Relaxed surfaces of Te5Cr2Al2 (P63/mmc)

Miller indices refer to the conventional cell with roughly a = 4.1 Å, c = 34.3 Å. A slab's termination, or an adsorbate's site, needn't be the most stable one. Unless it was free, the lattice is the bulk crystal's, which may come from another functional.

A (0001) slab (4 Al, 4 Cr and 10 Te atoms), relaxed in r2SCAN+rVV10:
18
Lattice="4.1606 0 0 -2.0803 3.6032 0 0 0 44.9623" pbc="T T F"
Te 0 2.402 7.133
Al 2.08 1.201 8.338
Te 2.08 1.201 10.885
Cr 0 0 12.29
Te 0 2.402 13.918
Cr 0 0 15.546
Te 2.08 1.201 16.948
Al 2.08 1.201 19.499
Te 0 2.402 20.702
Te 2.08 1.201 24.261
Al 0 2.402 25.463
Te 0 2.402 28.014
Cr 0 0 29.416
Te 2.08 1.201 31.045
Cr 0 0 32.673
Te 0 2.402 34.077
Al 0 2.402 36.625
Te 2.08 1.201 37.829
